Relaxed structures from a DFT study of Au on Si's site next to N on Si's site in Si (Fd-3m)

They can include metastable forms, forms that only their symmetry keeps from distorting, and reference structures, such as a clean host or a free molecule. Many lattices were held, and may come from another functional. Learned potentials proposed many of the starting structures, and made any amorphous part.

A supercell with the defect (1 Au, 1 N and 214 Si atoms, charge +1, net moment 1 μB), relaxed in HSE06:
216
Lattice="16.3327 0 0 0 0 16.3327 0 -16.3327 0" pbc="T T T"
Si 0.677 -15.655 0.673
Si 6.132 -15.651 0.665
Si 11.573 -15.656 0.669
Si 3.401 -12.919 0.663
Si 8.849 -12.928 0.677
Si 14.294 -12.936 0.675
Si 0.674 -10.197 0.67
Si 6.123 -10.201 0.68
Si 11.568 -10.212 0.684
Si 3.395 -7.473 0.687
Si 8.842 -7.485 0.687
Si 14.287 -7.492 0.698
Si 0.675 -4.766 0.685
Si 6.114 -4.76 0.685
Si 11.562 -4.767 0.699
Si 3.397 -2.042 0.675
Si 8.85 -2.047 0.677
Si 14.289 -2.047 0.684
Si 4.777 -14.275 2.017
Si 10.219 -14.288 2.032
Si 15.653 -14.297 2.041
Si 2.046 -11.552 2.024
Si 7.491 -11.561 2.037
Si 12.938 -11.569 2.041
Si 4.761 -8.835 2.042
Si 10.209 -8.845 2.045
Si 7.481 -6.117 2.046
Si 15.649 -3.407 2.047
Si 2.041 -0.678 2.035
Si 7.495 -0.67 2.033
Si 12.92 -0.69 2.036
Si 15.658 -8.831 2.068
Si 2.031 -6.108 2.064
Si 12.934 -6.121 2.063
Si 4.752 -3.391 2.051
Si 10.218 -3.398 2.069
Si 8.865 -15.65 3.394
Si 14.268 -15.652 3.387
Si 3.411 -15.632 3.366
Si 0.679 -12.91 3.378
Si 6.132 -12.922 3.396
Si 11.573 -12.924 3.399
Si 3.4 -10.197 3.4
Si 8.847 -10.201 3.405
Si 14.294 -10.207 3.411
Si 6.121 -7.473 3.407
Si 11.568 -7.485 3.413
Si 8.843 -4.76 3.414
Si 14.299 -4.755 3.431
Si 3.398 -4.738 3.431
Si 0.674 -2.032 3.398
Si 6.136 -2.039 3.393
Si 11.606 -2.047 3.446
Si 0.674 -7.443 3.453
Si 2.063 -14.265 4.725
Si 7.514 -14.274 4.749
Si 15.616 -0.698 4.748
Si 4.792 -0.621 4.74
Si 12.925 -14.295 4.762
Si 4.771 -11.556 4.757
Si 10.218 -11.558 4.762
Si 15.659 -11.576 4.769
Si 2.039 -8.841 4.769
Si 7.486 -8.835 4.766
Si 12.941 -8.837 4.774
Si 4.753 -6.114 4.776
Si 10.212 -6.116 4.775
Si 15.661 -6.05 4.846
Si 2.011 -3.356 4.812
Si 7.478 -3.392 4.777
Si 12.996 -3.396 4.842
Si 10.214 -0.682 4.767
Si 0.65 -15.622 5.995
Si 11.57 -15.655 6.127
Si 6.168 -15.631 6.114
Si 14.301 -12.953 6.121
Si 3.411 -12.919 6.115
Si 8.865 -12.919 6.126
Si 0.681 -10.208 6.128
Si 6.128 -10.197 6.127
Si 11.581 -10.205 6.13
Si 3.397 -7.484 6.131
Si 8.844 -7.476 6.132
Si 14.299 -7.472 6.142
Si 11.58 -4.761 6.14
Si 6.106 -4.747 6.132
Si 3.476 -2.006 6.077
Si 8.855 -2.042 6.131
Si 0.681 -4.656 6.268
Si 14.387 -2.037 6.255
Si 4.803 -14.268 7.457
Si 10.215 -14.294 7.487
Si 15.673 -14.339 7.488
Si 2.046 -11.573 7.482
Si 7.503 -11.554 7.481
Si 12.941 -11.586 7.491
Si 4.758 -8.841 7.49
Si 10.219 -8.835 7.493
Si 15.654 -8.849 7.494
Si 2.036 -6.125 7.492
Si 7.47 -6.114 7.498
Si 12.948 -6.107 7.5
Si 4.733 -3.37 7.522
Si 10.209 -3.407 7.495
Si 7.496 -0.678 7.488
Si 12.923 -0.688 7.49
Au 2.04 -0.608 7.475
Si 15.792 -3.251 7.823
Si 14.393 -15.793 8.84
Si 0.696 -12.957 8.829
Si 6.148 -12.913 8.847
Si 3.399 -10.208 8.846
Si 14.299 -10.223 8.849
Si 3.262 -4.656 8.848
Si 8.856 -15.654 8.851
Si 3.541 -15.64 8.86
Si 11.612 -12.976 8.852
Si 8.856 -10.198 8.853
Si 0.67 -7.483 8.859
Si 11.584 -7.479 8.859
Si 6.076 -7.445 8.855
Si 8.847 -4.769 8.855
Si 14.299 -4.752 8.891
Si 11.571 -2.054 8.859
Si 6.14 -2.037 8.857
N 0.379 -2.335 9.142
Si 1.704 -3.25 10.064
Si 15.79 -1.019 10.068
Si 2.037 -14.354 10.17
Si 13.003 -14.373 10.197
Si 7.486 -14.298 10.206
Si 4.757 -11.578 10.2
Si 10.225 -11.593 10.202
Si 15.661 -11.595 10.2
Si 12.927 -8.867 10.212
Si 2.035 -8.85 10.208
Si 7.459 -8.833 10.203
Si 4.684 -6.051 10.201
Si 10.197 -6.141 10.216
Si 15.626 -6.149 10.235
Si 7.487 -3.411 10.216
Si 12.901 -3.432 10.238
Si 4.783 -0.704 10.241
Si 10.21 -0.69 10.211
Si 0.687 -15.795 11.465
Si 3.405 -12.963 11.548
Si 3.273 -2.038 11.472
Si 6.14 -15.654 11.59
Si 11.584 -15.669 11.563
Si 14.303 -12.962 11.557
Si 8.852 -12.938 11.566
Si 0.679 -10.223 11.562
Si 6.116 -10.21 11.565
Si 11.568 -10.225 11.571
Si 3.386 -7.473 11.562
Si 8.829 -7.493 11.574
Si 14.275 -7.514 11.585
Si 0.638 -4.751 11.56
Si 6.098 -4.756 11.563
Si 11.544 -4.788 11.591
Si 14.296 -2.088 11.564
Si 8.847 -2.048 11.574
Si 15.664 -14.373 12.857
Si 4.764 -14.298 12.931
Si 10.219 -14.3 12.921
Si 2.038 -11.591 12.914
Si 7.486 -11.57 12.922
Si 12.938 -11.591 12.923
Si 10.202 -8.856 12.93
Si 15.649 -8.867 12.935
Si 4.754 -8.838 12.919
Si 2.029 -6.107 12.912
Si 7.466 -6.122 12.928
Si 12.918 -6.144 12.943
Si 4.686 -3.396 12.864
Si 10.197 -3.413 12.943
Si 2.039 -0.688 12.935
Si 7.491 -0.692 12.94
Si 12.946 -0.695 12.915
Si 15.623 -3.433 12.959
Si 0.676 -12.977 14.248
Si 3.4 -15.656 14.29
Si 8.856 -15.657 14.288
Si 14.299 -15.668 14.276
Si 6.126 -12.927 14.286
Si 11.572 -12.938 14.288
Si 3.397 -10.209 14.277
Si 8.844 -10.212 14.292
Si 14.289 -10.226 14.293
Si 0.669 -7.478 14.277
Si 6.115 -7.485 14.293
Si 11.559 -7.498 14.302
Si 3.388 -4.76 14.281
Si 8.829 -4.767 14.299
Si 14.271 -4.787 14.317
Si 0.67 -2.055 14.289
Si 11.578 -2.055 14.284
Si 6.08 -2.048 14.254
Si 2.04 -14.294 15.645
Si 7.494 -14.289 15.642
Si 12.94 -14.3 15.641
Si 4.766 -11.559 15.641
Si 10.211 -11.572 15.649
Si 15.659 -11.593 15.635
Si 2.035 -8.835 15.641
Si 4.753 -6.116 15.65
Si 7.458 -3.398 15.642
Si 4.76 -0.683 15.646
Si 10.215 -0.688 15.645
Si 12.931 -8.856 15.659
Si 7.482 -8.844 15.651
Si 10.2 -6.125 15.661
Si 15.646 -6.138 15.666
Si 2.034 -3.406 15.653
Si 12.92 -3.412 15.666
Si 15.65 -0.69 15.65
